Relaxed surfaces of Ni3Co (P63/mmc)

Miller indices refer to the conventional cell with roughly a = 4.9 Å, c = 4.0 Å. A slab's termination, or an adsorbate's site, needn't be the most stable one. Unless it was free, the lattice is the bulk crystal's, which may come from another functional.

A (0001) slab (6 Co and 18 Ni atoms, net moment 24.9 μB), relaxed in r2SCAN:
24
Lattice="4.9217 0 0 -2.4608 4.2623 0 0 0 24.1163" pbc="T T F"
Ni 1.243 0.718 7.055
Ni 3.678 0.718 7.055
Co 0 2.842 7.051
Ni 2.461 2.826 7.055
Ni 0 1.409 9.036
Co 2.461 1.421 9.017
Ni -1.241 3.558 9.036
Ni 1.241 3.558 9.036
Ni 1.23 0.71 11.05
Ni 3.691 0.71 11.05
Co 0 2.842 11.044
Ni 2.461 2.841 11.05
Ni 0 1.421 13.066
Co 2.461 1.421 13.072
Ni -1.23 3.552 13.066
Ni 1.23 3.552 13.066
Ni 1.22 0.705 15.08
Ni 3.701 0.705 15.08
Co 0 2.842 15.1
Ni 2.461 2.853 15.08
Ni 0 1.436 17.061
Co 2.461 1.421 17.065
Ni -1.217 3.544 17.061
Ni 1.217 3.544 17.061

A (10-10) slab (6 Co and 18 Ni atoms, net moment 25.4 μB), relaxed in r2SCAN:
24
Lattice="4.0385 0 0 0 4.9217 0 0 0 25.3843" pbc="T T F"
Ni 1.01 1.229 7.133
Ni 1.01 3.693 7.133
Co 3.029 0 7.683
Ni 3.029 2.461 7.681
Ni 1.01 0 9.182
Co 1.01 2.461 9.154
Ni 3.029 1.246 9.833
Ni 3.029 3.676 9.833
Ni 1.01 1.235 11.287
Ni 1.01 3.687 11.287
Ni 3.029 0 11.965
Co 3.029 2.461 11.978
Co 1.01 0 13.407
Ni 1.01 2.461 13.419
Ni 3.029 1.226 14.097
Ni 3.029 3.695 14.097
Ni 1.01 1.215 15.551
Ni 1.01 3.707 15.551
Co 3.029 0 16.23
Ni 3.029 2.461 16.203
Ni 1.01 0 17.703
Co 1.01 2.461 17.702
Ni 3.029 1.232 18.251
Ni 3.029 3.69 18.251

A (20-21) slab (12 Co and 36 Ni atoms, net moment 50.6 μB), relaxed in r2SCAN:
48
Lattice="4.9217 0 0 2.4608 9.1326 0 0 0 23.7599" pbc="T T F"
Ni 2.461 4.033 7.093
Co 4.922 3.985 7.062
Ni 3.691 8.598 7.084
Ni 6.153 8.598 7.084
Co 2.461 1.584 7.313
Ni 3.695 6.121 7.327
Ni 6.149 6.121 7.327
Ni 4.922 1.551 7.361
Ni 1.239 3.006 8.898
Ni 3.683 3.006 8.898
Ni 2.461 7.564 8.901
Co 4.922 7.558 8.852
Ni 1.23 0.558 9.214
Ni 3.691 0.558 9.214
Co 2.461 5.135 9.186
Ni 4.922 5.144 9.201
Co 2.461 2.018 10.789
Ni 4.922 2.01 10.779
Ni 3.691 6.58 10.78
Ni 6.153 6.58 10.78
Ni 1.229 4.141 11.089
Ni 3.693 4.141 11.089
Co 2.461 8.699 11.095
Ni 4.922 8.696 11.086
Ni 1.232 1.013 12.671
Ni 3.69 1.013 12.671
Co 2.461 5.588 12.664
Ni 4.922 5.59 12.674
Ni 2.461 3.144 12.981
Co 4.922 3.137 12.971
Ni 3.691 7.706 12.98
Ni 6.153 7.706 12.98
Ni 3.691 4.596 14.546
Ni 6.152 4.596 14.546
Ni 2.461 0.01 14.559
Co 4.922 0.019 14.574
Ni 1.222 2.148 14.862
Ni 3.7 2.148 14.862
Ni 2.461 6.722 14.859
Co 4.922 6.728 14.908
Ni 2.461 3.603 16.399
Co 4.922 3.57 16.447
Ni 3.695 8.166 16.433
Ni 6.149 8.166 16.433
Ni 4.922 1.121 16.667
Co 2.461 1.169 16.698
Ni 3.691 5.689 16.676
Ni 6.153 5.689 16.676

A (30-31) slab (16 Co and 48 Ni atoms, net moment 67.9 μB), relaxed in r2SCAN:
64
Lattice="4.9217 0 0 2.4608 12.8434 0 0 0 24.0719" pbc="T T F"
Ni 2.461 0.019 7.096
Ni 1.229 2.116 7.105
Ni 3.693 2.116 7.105
Co 2.461 12.783 7.076
Ni 2.461 10.437 7.738
Co 4.922 10.472 7.678
Ni 3.693 8.343 7.757
Ni 6.15 8.343 7.757
Ni 2.461 3.825 8.321
Co 4.922 3.853 8.295
Ni 1.23 5.935 8.349
Ni 3.692 5.935 8.349
Co 2.461 1.424 9.023
Ni 4.922 1.429 9.03
Ni 3.703 12.109 9.037
Ni 6.141 12.109 9.037
Ni 2.461 7.59 9.711
Co 4.922 7.575 9.662
Ni 3.693 9.733 9.715
Ni 6.151 9.733 9.715
Ni 1.239 3.1 10.332
Ni 3.683 3.1 10.332
Co 2.461 5.238 10.314
Ni 4.922 5.234 10.358
Ni 1.23 0.719 11.03
Ni 3.692 0.719 11.03
Ni 2.461 11.408 11.033
Co 4.922 11.416 11.043
Ni 3.687 6.897 11.718
Ni 6.156 6.897 11.718
Co 2.461 9.034 11.718
Ni 4.922 9.024 11.72
Co 2.461 2.395 12.354
Ni 4.922 2.405 12.352
Ni 1.235 4.532 12.354
Ni 3.687 4.532 12.354
Ni 2.461 0.021 13.039
Co 4.922 0.013 13.029
Ni 3.692 10.71 13.042
Ni 6.152 10.71 13.042
Ni 4.922 6.195 13.714
Ni 3.683 8.328 13.74
Ni 6.16 8.328 13.74
Co 2.461 6.19 13.758
Ni 1.229 1.696 14.357
Ni 3.693 1.696 14.357
Ni 2.461 3.839 14.361
Co 4.922 3.853 14.41
Co 2.461 10.004 15.049
Ni 4.922 10 15.042
Ni 3.68 12.163 15.035
Ni 6.164 12.163 15.035
Ni 1.23 5.494 15.723
Ni 3.692 5.494 15.723
Ni 2.461 7.604 15.751
Co 4.922 7.576 15.776
Ni 2.461 0.991 16.334
Ni 1.228 3.086 16.315
Ni 3.693 3.086 16.315
Co 4.922 0.957 16.394
Ni 3.693 9.313 16.967
Ni 6.151 9.313 16.967
Ni 2.461 11.41 16.976
Co 4.922 11.49 16.995
